Relaxed structures from a DFT study of a Si dangling bond (backed by two Ge and one O) near the interface of HfO2/SiO2 on Si0.75Ge0.25(001) strained to Si

They can include metastable forms and reference structures, such as a clean host or a free molecule. Learned potentials proposed many of the starting structures, and made any amorphous part.

A reaction's end (Ge22H7Hf33NO130Si100), relaxed in r2SCAN:
293
Lattice="10.8885 0 0 0 10.8885 0 1.0626 -0.3853 38.1647" pbc="T T T"
O 2.84 2.768 0.08
O 8.309 8.138 0.103
Si 4.138 9.373 0.077
Si 4.033 3.874 0.234
Si 9.466 9.284 0.213
Si 1.953 7.127 0.314
Si 1.628 1.704 0.358
Si 7.238 6.96 0.426
Si 7.491 1.817 0.503
Si 9.149 3.568 0.495
Ge 2.875 -0.016 1.535
Si 0.204 8.156 1.541
Si 8.502 0.067 1.645
Si 5.656 2.782 1.62
Si 3.057 5.551 1.623
Ge 5.583 8.21 1.575
Ge 0.082 2.747 1.756
Ge 8.322 5.379 1.762
Si 4.255 1.379 2.935
Ge 1.544 4.238 2.984
Si 9.785 6.808 2.995
Si 1.502 9.558 2.982
Ge 6.993 9.629 2.96
Si 6.894 4.104 3.14
Si 4.325 6.853 3.087
Si 9.757 1.316 3.18
Si 5.591 0.065 4.369
Si 8.329 2.73 4.431
Ge 2.92 2.764 4.351
Si 0.195 5.523 4.444
Si 2.891 8.225 4.366
Ge 8.37 8.183 4.358
Si 0.237 -0.026 4.481
Si 5.63 5.507 4.501
Si 1.573 1.394 5.8
Si 6.961 1.38 5.754
Si 4.242 4.134 5.779
Si 9.72 4.113 5.783
Si 7.018 6.849 5.83
Si 1.561 6.871 5.759
Si 9.718 9.542 5.781
Si 4.269 9.567 5.767
Ge 8.337 0.022 7.146
Ge 5.596 2.74 7.137
Si 2.951 0.065 7.162
Si 11.083 2.75 7.163
Ge 2.894 5.5 7.168
Si 8.394 5.492 7.171
Si 5.636 8.215 7.17
Ge 11.054 8.166 7.167
Si 9.721 1.389 8.53
Ge 6.984 4.137 8.54
Ge 1.554 9.588 8.539
Si 4.279 1.393 8.583
Si 1.528 4.123 8.551
Si 4.3 6.839 8.552
Si 9.71 6.818 8.599
Si 6.99 9.553 8.567
Si 5.673 0.048 9.935
Si 11.022 0.019 9.913
Si 2.933 2.81 9.902
Si 5.618 5.486 9.947
Si 8.345 8.201 9.945
Ge 8.342 2.718 9.951
Si 11.08 5.466 9.952
Ge 2.944 8.195 9.958
Si 1.539 1.412 11.135
Si 9.687 4.13 11.288
Si 1.546 6.823 11.33
Si 6.971 6.845 11.292
Si 4.356 9.58 11.291
Si 6.986 1.36 11.399
Si 4.294 4.13 11.36
Si 9.681 9.56 11.355
Ge 2.941 0.122 12.513
Ge 11.042 2.674 12.549
Si 2.961 5.548 12.707
Ge 8.319 5.49 12.698
Si 11.08 8.195 12.686
Si 8.321 -0.009 12.802
Si 5.645 2.746 12.765
Ge 5.667 8.205 12.752
Ge 1.549 4.085 13.892
Si 1.631 9.608 13.881
Si 4.273 1.343 14.081
Si 9.755 1.332 14.071
Si 9.729 6.862 14.085
Si 6.971 4.114 14.164
Si 4.223 6.921 14.191
Ge 7.02 9.536 14.356
Si 2.627 2.512 15.236
Si 10.904 5.223 15.24
Si 0.532 0.187 15.307
Si 8.698 2.981 15.325
Si 3.243 8.778 15.357
Si 5.038 10.428 15.407
Si 5.827 5.766 15.453
Si 8.238 7.844 15.633
O 1.554 1.387 15.755
O 9.802 4.113 15.812
O 7.047 6.762 15.899
H 0.783 5.833 16.347
O 3.061 3.309 16.584
O 8.16 2.204 16.663
O 11.173 10.254 16.715
H 5.272 -0.028 16.816
O 2.456 8.65 16.828
O 5.11 5.407 16.877
O 8.884 8.078 17.133
Si 1.26 9.366 17.681
Si 2.587 3.383 18.126
O 6.461 3.543 18.073
Si 7.851 2.715 18.165
O 1.06 3.973 18.237
O 10.023 5.91 18.172
Si 5.304 4.654 18.282
Si 9.775 7.5 18.367
O 11.205 8.255 18.389
O 9.217 3.466 18.662
O 2.68 1.905 18.752
O 3.817 4.225 18.803
Si 10.495 4.487 18.81
O 1.952 10.264 18.839
O 7.457 1.489 19.12
O 5.94 5.58 19.454
Si 2.059 0.755 19.682
O 8.995 7.736 19.802
O 0.558 1.276 20.052
O 6.664 10.065 20.143
Si 7.529 0.541 20.411
O 10.725 4.727 20.384
O 9.123 0.246 20.611
O 2.921 0.564 21.034
Si 6.383 5.182 20.962
Si 10.387 1.025 21.218
O 7.828 4.525 21.238
Si 9.192 7.983 21.394
Hf 5.998 8.789 21.467
O 5.282 4.146 21.593
O 6.38 6.651 21.676
O 7.066 1.21 21.801
O 3.249 5.747 21.826
O 10.361 8.945 21.76
Hf 9.714 4.455 21.987
O 10.027 2.407 22.066
O 4.148 8.219 22.056
O 9.319 6.571 22.246
O 7.85 8.562 22.222
O 2.849 3.13 22.325
Si 3.887 4.353 22.349
O 1.548 7.686 22.315
O 11.047 0.272 22.497
Si 3.011 7.172 22.535
O 5.391 10.265 22.733
Hf 3.144 1.021 22.941
O 11.29 4.802 23.307
Hf 0.693 9.224 23.289
Hf 7.577 6.621 23.494
O 2.585 9.944 23.452
Hf 6.576 0.838 23.687
O 4.898 1.943 23.742
O 1.591 1.801 23.896
O 3.839 4.585 24.009
O 6.467 4.991 23.98
Hf 10.435 1.527 24.117
O 8.858 4.851 24.114
O 8.407 1.967 24.166
O 3.343 7.191 24.211
O 5.877 7.598 24.21
Hf 1.845 3.815 24.331
Hf 4.439 9.178 24.284
O 11.462 7.816 24.824
Hf 10.43 6.02 24.89
O 8.73 7.439 24.947
O 10.637 10.589 24.895
O 6.223 10.133 25.045
Hf 5.037 5.906 25.145
O 3.718 0.32 25.223
Hf 7.503 3.592 25.171
O 10.999 3.059 25.418
O 1.378 5.466 25.628
O 6.579 1.655 25.703
Hf 4.54 2.182 25.878
O 2.716 2.997 26.059
O 5.588 3.994 26.093
Hf 2.156 7.301 26.171
O 3.716 8.756 26.191
O 6.702 6.253 26.482
O 3.758 6.005 26.672
O 8.607 9.754 26.68
O 9.789 5.979 26.767
Hf 6.824 -0.258 26.906
Hf 8.3 7.568 26.938
Hf 10.525 10.404 26.949
O 1.457 0.759 27.01
O 1.281 9.103 27.032
O 7.997 3.737 27.066
Hf 3.022 10.457 27.064
O 9.927 1.436 27.192
Hf 0.939 2.699 27.312
O 4.693 0.875 27.514
O 6.497 8.8 27.706
Hf 6.51 4.896 28.047
O 1.944 6.886 28.235
O 9.972 7.926 28.181
O 7.268 1.115 28.347
O 10.391 3.894 28.359
Hf 8.879 2.476 28.536
O 2.239 3.773 28.481
O 4.904 3.651 28.614
Hf 3.378 5.454 28.656
O 8.021 6.153 28.707
Hf 9.953 5.835 28.907
O 5.225 6.37 29.004
O 2.766 9.706 29.03
O 10.619 10.316 29.035
Hf 0.829 8.492 29.139
Hf 5.602 1.866 29.358
O 0.924 1.845 29.512
Hf 5.774 8.307 29.531
O 7.298 3.446 29.562
O 5.416 10.46 29.818
O 3.732 1.486 30.051
O 11.064 6.913 30.274
O 9.275 1.856 30.433
Hf 2.36 2.945 30.355
O 2.915 5.088 30.547
O 7.38 8.18 30.526
Hf 10.898 0.467 30.749
Hf 3.613 10.35 30.672
O 9.535 4.64 30.889
O 4.4 8.436 31.024
O 0.905 9.335 31.051
O 5.846 2.491 31.396
Hf 7.928 3.211 31.552
O 1.951 0.826 31.763
O 1.053 3.662 31.804
Si 10.571 4.473 32.106
Si 7.71 8.377 32.093
O 3.492 3.346 32.237
O 7.09 4.905 32.234
Hf 11.156 7.839 32.3
O 9.873 0.073 32.441
O 2.384 7.173 32.404
O 9.166 7.809 32.363
O 7.459 9.921 32.475
Hf 2.498 5.141 32.621
Si 4.831 2.576 32.676
O 7.792 1.676 32.786
O 11.227 5.779 32.782
O 3.225 9.806 32.841
O 6.503 7.563 32.919
O 4.27 1.086 33.037
Si 8.4 0.22 33.085
Si 2.757 0.442 33.149
O 4.737 5.913 33.102
Hf 4.054 7.911 33.053
O 9.76 3.54 33.2
Si 6.386 5.906 33.251
O 5.437 3.303 34.005
O 11.186 8.704 34.085
O 1.942 0.728 34.475
O 2.452 5.193 34.582
O 8.241 0.036 34.709
O 7.206 5.809 34.667
Si 9.998 3.386 34.862
O 3.439 7.608 34.956
O 11.519 2.832 35.2
O 8.789 2.482 35.398
O 9.683 4.88 35.386
O 9.263 7.441 35.399
O 3.485 2.515 35.474
Si 5.107 2.785 35.539
Si 10.759 8.132 35.527
Si 1.965 1.909 35.602
Si 8.533 6.008 35.612
Si 2.451 6.449 35.598
Si 7.801 1.224 35.719
O 6.193 1.559 35.669
O 11.832 6.974 35.874
H 5.076 7.98 35.937
H 6.69 8.363 36.14
N 5.877 7.932 36.571
H 6.082 6.944 36.696
O 5.43 3.795 36.78
O 10.807 9.205 36.771
O 1.876 1.227 37.061
O 2.891 5.912 37.066
O 7.926 5.919 37.12
O 8.134 0.765 37.218
H 10.678 3.634 37.333
H 5.672 10.136 37.41
O 3.823 8.087 38.019

A reaction's end (Ge22H7Hf33NO130Si100), relaxed in r2SCAN:
293
Lattice="10.8885 0 0 0 10.8885 0 1.0626 -0.3853 38.1647" pbc="T T T"
O 2.864 2.738 0.068
O 8.272 8.162 0.121
Si 3.993 9.315 0.148
Si 4.047 3.86 0.233
Si 9.463 9.272 0.212
Si 1.592 1.748 0.324
Si 1.905 6.967 0.321
H 5.796 10.879 0.302
Si 7.199 6.975 0.405
Si 7.561 1.866 0.498
Si 9.186 3.62 0.493
H 5.69 0.145 1.023
Ge 2.82 0.019 1.475
Si 0.201 8.113 1.521
Si 8.519 0.066 1.643
Si 5.696 2.799 1.613
Ge 5.535 8.162 1.573
Si 3.04 5.469 1.66
Ge 0.08 2.754 1.776
Ge 8.306 5.405 1.751
Si 4.279 1.365 2.902
Si 1.516 9.513 2.945
Ge 6.998 9.586 2.936
Ge 1.55 4.189 3.031
Si 9.787 6.791 2.998
Si 6.915 4.105 3.146
Si 4.319 6.8 3.093
Si 9.77 1.293 3.181
Si 5.602 0.031 4.345
Ge 2.932 2.71 4.361
Si 8.341 2.713 4.428
Si 2.901 8.195 4.356
Ge 8.374 8.162 4.357
Si 0.192 5.5 4.451
Si 5.637 5.48 4.512
Si 0.263 10.834 4.461
Si 6.964 1.357 5.737
Si 1.583 1.352 5.808
Si 4.254 4.096 5.779
Si 9.724 4.089 5.79
Si 7.024 6.829 5.832
Si 1.562 6.852 5.756
Si 4.277 9.544 5.755
Si 9.734 9.519 5.768
Ge 8.347 0.002 7.13
Ge 5.607 2.709 7.138
Si 2.962 0.031 7.167
Si 0.203 2.723 7.161
Ge 2.9 5.474 7.157
Si 8.397 5.469 7.175
Ge 11.059 8.144 7.167
Si 5.642 8.195 7.167
Si 9.726 1.365 8.526
Si 1.536 4.1 8.548
Ge 6.989 4.111 8.541
Si 4.306 6.814 8.545
Ge 1.561 9.56 8.543
Si 4.286 1.365 8.584
Si 9.715 6.795 8.599
Si 7.001 9.533 8.559
Si 5.683 0.024 9.934
Si 11.028 -0.004 9.91
Si 2.941 2.787 9.9
Si 11.086 5.442 9.949
Si 5.623 5.462 9.944
Si 8.351 8.18 9.943
Ge 8.35 2.695 9.951
Ge 2.951 8.167 9.957
Si 1.544 1.39 11.133
Si 9.693 4.107 11.288
Si 1.551 6.799 11.33
Si 6.976 6.822 11.29
Si 4.364 9.556 11.288
Si 6.993 1.337 11.399
Si 4.3 4.108 11.359
Si 9.687 9.538 11.354
Ge 2.948 0.1 12.51
Ge 11.048 2.653 12.55
Si 2.967 5.526 12.707
Ge 8.324 5.468 12.698
Si 11.086 8.173 12.685
Si 8.328 -0.031 12.802
Si 5.652 2.725 12.765
Ge 5.672 8.184 12.751
Ge 1.554 4.064 13.892
Si 1.636 9.588 13.88
Si 4.277 1.323 14.08
Si 9.759 1.312 14.071
Si 9.734 6.841 14.084
Si 6.974 4.094 14.168
Si 4.227 6.903 14.19
Ge 7.025 9.515 14.354
Si 2.632 2.494 15.238
Si 10.909 5.204 15.24
Si 0.536 0.168 15.306
Si 8.702 2.959 15.33
Si 3.248 8.761 15.359
Si 5.044 10.409 15.405
Si 5.829 5.75 15.455
Si 8.244 7.824 15.633
O 1.561 1.366 15.75
O 9.807 4.093 15.809
O 7.053 6.742 15.895
H 0.789 5.814 16.345
O 3.062 3.294 16.584
O 8.169 2.183 16.669
O 11.177 10.236 16.713
H 5.281 -0.046 16.813
O 2.463 8.64 16.83
O 5.105 5.403 16.876
O 8.89 8.064 17.13
Si 1.264 9.354 17.686
O 6.473 3.548 18.05
Si 2.59 3.369 18.129
Si 7.854 2.709 18.167
O 1.065 3.964 18.24
O 10.026 5.897 18.169
Si 5.308 4.646 18.281
Si 9.779 7.487 18.368
O 11.21 8.24 18.387
O 9.223 3.455 18.661
O 2.679 1.891 18.751
O 3.823 4.209 18.8
Si 10.499 4.478 18.814
O 1.95 10.255 18.843
O 7.44 1.497 19.13
O 5.942 5.571 19.453
Si 2.058 0.747 19.689
O 8.998 7.729 19.799
O 11.446 1.269 20.055
O 6.658 10.067 20.148
Si 7.523 0.543 20.418
O 10.725 4.723 20.387
O 9.118 0.251 20.605
O 2.919 0.559 21.04
Si 6.383 5.182 20.965
Si 10.382 1.025 21.22
O 7.827 4.525 21.238
Si 9.192 7.983 21.393
Hf 5.993 8.793 21.477
O 5.28 4.149 21.597
O 6.379 6.654 21.672
O 7.066 1.207 21.811
O 3.246 5.748 21.826
O 10.362 8.946 21.751
Hf 9.712 4.455 21.992
O 4.142 8.222 22.044
O 10.023 2.409 22.065
O 9.319 6.573 22.246
O 7.852 8.564 22.22
O 2.849 3.131 22.327
O 1.544 7.687 22.315
Si 3.885 4.356 22.352
O 11.036 0.272 22.501
Si 3.008 7.176 22.533
O 5.387 10.269 22.742
Hf 3.143 1.024 22.949
O 11.287 4.805 23.308
Hf 0.688 9.226 23.289
Hf 7.576 6.628 23.496
O 2.58 9.946 23.454
Hf 6.574 0.84 23.7
O 4.897 1.947 23.748
O 1.586 1.804 23.895
O 3.835 4.591 24.011
O 6.465 4.999 23.982
Hf 10.43 1.53 24.122
O 8.854 4.855 24.114
O 8.403 1.972 24.17
O 3.341 7.198 24.208
O 5.874 7.607 24.202
Hf 1.841 3.819 24.334
Hf 4.433 9.185 24.291
O 11.456 7.821 24.824
Hf 10.424 6.025 24.894
O 8.723 7.445 24.95
O 10.632 10.593 24.899
Hf 5.034 5.914 25.145
O 6.214 10.137 25.058
O 3.711 0.326 25.224
Hf 7.497 3.597 25.175
O 10.995 3.062 25.42
O 1.374 5.471 25.627
O 6.576 1.662 25.71
Hf 4.537 2.188 25.884
O 2.712 3.001 26.06
O 5.582 4.002 26.093
Hf 2.15 7.307 26.171
O 3.711 8.761 26.193
O 6.693 6.264 26.485
O 3.754 6.014 26.669
O 8.596 9.761 26.684
O 9.784 5.987 26.768
Hf 6.811 -0.257 26.924
Hf 8.291 7.579 26.946
O 1.453 0.764 27.014
O 1.278 9.11 27.032
Hf 10.516 10.408 26.952
O 7.991 3.749 27.067
Hf 3.017 10.462 27.07
O 9.921 1.441 27.196
Hf 0.936 2.704 27.317
O 4.689 0.879 27.517
O 6.491 8.806 27.729
Hf 6.505 4.908 28.054
O 1.936 6.89 28.231
O 9.971 7.94 28.176
O 7.263 1.122 28.356
O 10.388 3.904 28.358
Hf 8.873 2.488 28.536
O 2.239 3.781 28.479
O 4.901 3.656 28.618
Hf 3.375 5.463 28.651
O 8.02 6.165 28.707
Hf 9.953 5.848 28.907
O 5.219 6.379 29.011
O 2.774 9.702 29.032
O 10.617 10.325 29.038
Hf 0.832 8.504 29.139
Hf 5.594 1.868 29.366
O 0.926 1.857 29.508
O 7.295 3.461 29.564
Hf 5.759 8.318 29.564
O 5.404 10.47 29.827
O 3.728 1.491 30.062
O 11.063 6.933 30.274
O 9.278 1.876 30.433
Hf 2.361 2.959 30.357
O 2.906 5.104 30.539
O 7.377 8.198 30.54
Hf 10.899 0.484 30.744
Hf 3.602 10.342 30.691
O 9.532 4.667 30.876
O 0.922 9.355 31.048
O 4.405 8.461 31.075
O 5.848 2.496 31.4
Hf 7.926 3.24 31.551
O 1.945 0.846 31.764
O 1.053 3.684 31.797
Si 10.576 4.505 32.089
Si 7.707 8.395 32.109
O 3.501 3.372 32.233
O 7.065 4.924 32.229
Hf 11.162 7.866 32.303
O 9.879 0.086 32.439
O 2.389 7.209 32.43
O 9.169 7.835 32.369
O 7.46 9.942 32.492
Hf 2.512 5.179 32.612
Si 4.829 2.589 32.675
O 7.802 1.699 32.783
O 11.231 5.81 32.765
O 6.498 7.583 32.928
O 3.2 9.826 32.881
O 4.258 1.105 33.047
Si 8.407 0.243 33.082
O 4.715 5.935 33.11
Si 2.742 0.469 33.154
O 9.751 3.59 33.186
Si 6.365 5.93 33.248
Hf 4.036 7.944 33.167
O 5.445 3.303 34.01
O 11.188 8.713 34.098
O 1.913 0.783 34.467
O 2.396 5.144 34.573
O 8.263 0.081 34.712
O 7.176 5.823 34.662
Si 9.979 3.456 34.846
O 3.371 7.539 34.997
O 11.492 2.886 35.197
O 8.758 2.561 35.371
O 9.657 4.939 35.383
O 9.223 7.487 35.401
O 3.482 2.536 35.481
Si 5.105 2.8 35.539
Si 10.739 8.129 35.526
Si 1.942 1.97 35.581
Si 8.486 6.055 35.607
Si 2.385 6.381 35.613
Si 7.823 1.278 35.705
O 6.193 1.562 35.697
O 11.772 6.938 35.88
H 6.524 9.062 36.435
H 5.613 10.436 36.545
O 5.434 3.797 36.788
O 10.812 9.197 36.779
N 5.666 9.458 36.794
O 1.834 1.29 37.046
O 2.752 5.773 37.082
O 7.887 5.95 37.112
O 8.207 0.843 37.199
H 10.745 3.685 37.343
O 3.91 7.819 38.013

A reaction's end (Ge22H7Hf33NO130Si100), relaxed in r2SCAN:
293
Lattice="10.8885 0 0 0 10.8885 0 1.0626 -0.3853 38.1647" pbc="T T T"
O 2.841 2.767 0.079
O 8.309 8.138 0.103
Si 4.139 9.374 0.077
Si 4.033 3.874 0.234
Si 9.466 9.284 0.213
Si 1.954 7.127 0.314
Si 1.627 1.704 0.358
Si 7.237 6.961 0.426
Si 7.492 1.817 0.503
Si 9.149 3.568 0.495
Si 0.204 8.155 1.541
Ge 2.874 10.872 1.535
Si 8.503 0.067 1.645
Si 5.656 2.781 1.62
Si 3.058 5.551 1.624
Ge 5.584 8.21 1.576
Ge 0.082 2.747 1.756
Ge 8.321 5.379 1.761
Si 4.255 1.378 2.935
Ge 1.544 4.238 2.984
Si 9.786 6.808 2.995
Si 1.502 9.557 2.982
Ge 6.994 9.63 2.961
Si 6.894 4.103 3.14
Si 4.326 6.853 3.087
Si 9.757 1.315 3.18
Si 5.591 0.064 4.37
Si 8.329 2.729 4.431
Ge 2.92 2.764 4.351
Si 0.195 5.522 4.443
Si 2.891 8.224 4.367
Ge 8.37 8.182 4.358
Si 0.237 -0.027 4.481
Si 5.63 5.506 4.501
Si 1.573 1.393 5.8
Si 6.961 1.379 5.755
Si 4.242 4.133 5.779
Si 9.72 4.112 5.782
Si 7.018 6.848 5.83
Si 1.56 6.87 5.759
Si 9.718 9.541 5.781
Si 4.27 9.566 5.767
Ge 8.336 0.02 7.146
Ge 5.596 2.739 7.137
Si 2.951 0.064 7.162
Si 11.083 2.749 7.163
Ge 2.894 5.499 7.168
Si 8.394 5.491 7.171
Si 5.636 8.214 7.17
Ge 11.054 8.165 7.167
Si 9.721 1.387 8.53
Ge 6.983 4.136 8.54
Ge 1.554 9.587 8.539
Si 4.279 1.391 8.583
Si 1.528 4.122 8.551
Si 4.3 6.838 8.552
Si 9.71 6.817 8.599
Si 6.99 9.552 8.567
Si 5.673 0.047 9.935
Si 11.022 0.018 9.913
Si 2.933 2.809 9.902
Si 5.618 5.485 9.947
Si 8.345 8.2 9.945
Ge 8.342 2.717 9.951
Si 11.08 5.465 9.952
Ge 2.944 8.194 9.958
Si 1.539 1.411 11.135
Si 9.687 4.129 11.288
Si 1.546 6.822 11.331
Si 6.971 6.844 11.292
Si 4.356 9.578 11.291
Si 6.986 1.358 11.399
Si 4.294 4.128 11.36
Si 9.681 9.559 11.355
Ge 2.942 0.121 12.513
Ge 11.042 2.673 12.55
Si 2.961 5.547 12.707
Ge 8.32 5.489 12.698
Si 11.08 8.194 12.686
Si 8.321 -0.01 12.803
Si 5.645 2.744 12.765
Ge 5.667 8.204 12.752
Ge 1.549 4.084 13.892
Si 1.631 9.607 13.881
Si 4.273 1.342 14.081
Si 9.755 1.331 14.071
Si 9.729 6.861 14.085
Si 6.971 4.113 14.164
Si 4.223 6.919 14.191
Ge 7.02 9.535 14.356
Si 2.627 2.511 15.236
Si 10.904 5.222 15.239
Si 0.532 0.187 15.307
Si 8.698 2.98 15.325
Si 3.244 8.777 15.357
Si 5.038 10.427 15.407
Si 5.827 5.765 15.453
Si 8.238 7.843 15.633
O 1.554 1.386 15.755
O 9.802 4.112 15.812
O 7.047 6.761 15.899
H 0.783 5.832 16.347
O 3.061 3.309 16.585
O 8.158 2.204 16.663
O 11.172 10.253 16.715
H 5.272 -0.029 16.816
O 2.456 8.649 16.828
O 5.111 5.405 16.877
O 8.884 8.077 17.134
Si 1.26 9.365 17.681
Si 2.587 3.382 18.126
O 6.46 3.541 18.076
Si 7.851 2.714 18.165
O 1.06 3.972 18.237
O 10.023 5.909 18.172
Si 5.304 4.652 18.283
Si 9.775 7.499 18.367
O 11.205 8.254 18.389
O 9.217 3.465 18.662
O 2.68 1.904 18.752
O 3.816 4.224 18.803
Si 10.495 4.486 18.81
O 1.952 10.264 18.839
O 7.458 1.487 19.119
O 5.94 5.58 19.454
Si 2.059 0.755 19.682
O 8.995 7.736 19.802
O 0.558 1.275 20.051
O 6.664 10.064 20.143
Si 7.529 0.54 20.411
O 10.724 4.726 20.384
O 9.122 0.245 20.613
O 2.92 0.563 21.034
Si 6.383 5.181 20.962
Si 10.387 1.024 21.218
O 7.828 4.525 21.238
Si 9.192 7.983 21.394
Hf 5.997 8.788 21.467
O 5.282 4.146 21.593
O 6.379 6.65 21.676
O 7.066 1.21 21.8
O 3.249 5.746 21.826
O 10.361 8.944 21.76
Hf 9.713 4.454 21.987
O 10.027 2.407 22.066
O 4.148 8.219 22.056
O 9.32 6.571 22.246
O 7.85 8.561 22.222
O 2.848 3.13 22.325
Si 3.887 4.353 22.349
O 1.548 7.686 22.315
O 11.048 0.272 22.497
Si 3.011 7.172 22.535
O 5.391 10.265 22.733
Hf 3.144 1.02 22.94
O 11.29 4.802 23.307
Hf 0.693 9.224 23.289
Hf 7.577 6.621 23.494
O 2.585 9.944 23.452
Hf 6.576 0.838 23.687
O 4.898 1.943 23.742
O 1.591 1.801 23.896
O 3.839 4.585 24.009
O 6.467 4.991 23.981
Hf 10.435 1.527 24.116
O 8.857 4.851 24.114
O 8.407 1.967 24.166
O 3.342 7.19 24.211
O 5.877 7.598 24.209
Hf 1.845 3.815 24.331
Hf 4.439 9.178 24.284
O 11.462 7.816 24.825
Hf 10.43 6.02 24.89
O 8.73 7.439 24.946
O 10.637 10.589 24.895
O 6.223 10.133 25.045
Hf 5.036 5.906 25.145
O 3.717 0.319 25.223
Hf 7.503 3.591 25.171
O 10.998 3.059 25.418
O 1.378 5.466 25.628
O 6.579 1.655 25.703
Hf 4.539 2.182 25.877
O 2.716 2.997 26.06
O 5.588 3.994 26.093
Hf 2.156 7.301 26.171
O 3.716 8.755 26.191
O 6.701 6.253 26.483
O 3.758 6.005 26.672
O 8.607 9.754 26.68
O 9.789 5.979 26.767
Hf 6.824 -0.257 26.906
Hf 8.3 7.568 26.938
Hf 10.525 10.404 26.949
O 1.457 0.759 27.011
O 1.281 9.103 27.032
O 7.997 3.737 27.066
Hf 3.022 10.457 27.064
O 9.927 1.436 27.193
Hf 0.939 2.699 27.312
O 4.693 0.875 27.514
O 6.497 8.801 27.706
Hf 6.51 4.896 28.047
O 1.944 6.886 28.235
O 9.972 7.927 28.181
O 7.268 1.115 28.346
O 10.391 3.895 28.359
Hf 8.879 2.477 28.536
O 2.239 3.774 28.481
O 4.904 3.651 28.615
Hf 3.378 5.454 28.656
O 8.021 6.154 28.707
Hf 9.953 5.835 28.907
O 5.225 6.371 29.004
O 2.766 9.706 29.03
O 10.619 10.317 29.035
Hf 0.829 8.492 29.139
Hf 5.602 1.866 29.358
O 0.924 1.845 29.513
Hf 5.773 8.308 29.531
O 7.297 3.446 29.562
O 5.416 10.461 29.818
O 3.732 1.486 30.052
O 11.064 6.913 30.274
O 9.275 1.857 30.433
Hf 2.359 2.945 30.356
O 2.914 5.089 30.547
O 7.38 8.181 30.526
Hf 10.898 0.467 30.749
Hf 3.613 10.35 30.672
O 9.535 4.641 30.889
O 4.399 8.437 31.024
O 0.905 9.336 31.051
O 5.846 2.492 31.396
Hf 7.928 3.212 31.552
O 1.951 0.827 31.763
O 1.053 3.663 31.805
Si 10.571 4.473 32.107
Si 7.71 8.378 32.093
O 3.492 3.348 32.237
O 7.09 4.905 32.235
Hf 11.155 7.84 32.3
O 9.873 0.074 32.441
O 2.384 7.174 32.404
O 9.165 7.809 32.363
O 7.458 9.922 32.474
Hf 2.498 5.142 32.621
Si 4.831 2.578 32.677
O 7.791 1.676 32.786
O 11.227 5.78 32.783
O 3.225 9.807 32.841
O 6.503 7.564 32.919
O 4.27 1.087 33.038
Si 8.399 0.221 33.085
Si 2.757 0.444 33.149
O 4.737 5.914 33.101
Hf 4.053 7.912 33.053
O 9.76 3.541 33.2
Si 6.386 5.907 33.251
O 5.437 3.304 34.006
O 11.186 8.706 34.085
O 1.942 0.729 34.475
O 2.452 5.193 34.583
O 8.24 0.036 34.709
O 7.205 5.81 34.667
Si 9.997 3.387 34.863
O 3.439 7.608 34.957
O 11.518 2.833 35.2
O 8.788 2.483 35.398
O 9.682 4.881 35.386
O 9.263 7.442 35.399
O 3.485 2.516 35.474
Si 5.107 2.786 35.539
Si 10.759 8.133 35.526
Si 1.964 1.911 35.602
Si 8.532 6.009 35.612
Si 2.451 6.449 35.598
Si 7.801 1.225 35.719
O 6.192 1.56 35.669
O 11.832 6.974 35.873
H 5.079 7.985 35.935
H 6.694 8.373 36.137
N 5.882 7.939 36.568
H 6.09 6.951 36.693
O 5.43 3.795 36.781
O 10.808 9.205 36.771
O 1.876 1.228 37.061
O 2.89 5.912 37.066
O 7.925 5.921 37.119
O 8.133 0.766 37.218
H 10.678 3.634 37.334
H 5.672 10.14 37.412
O 3.828 8.085 38.017
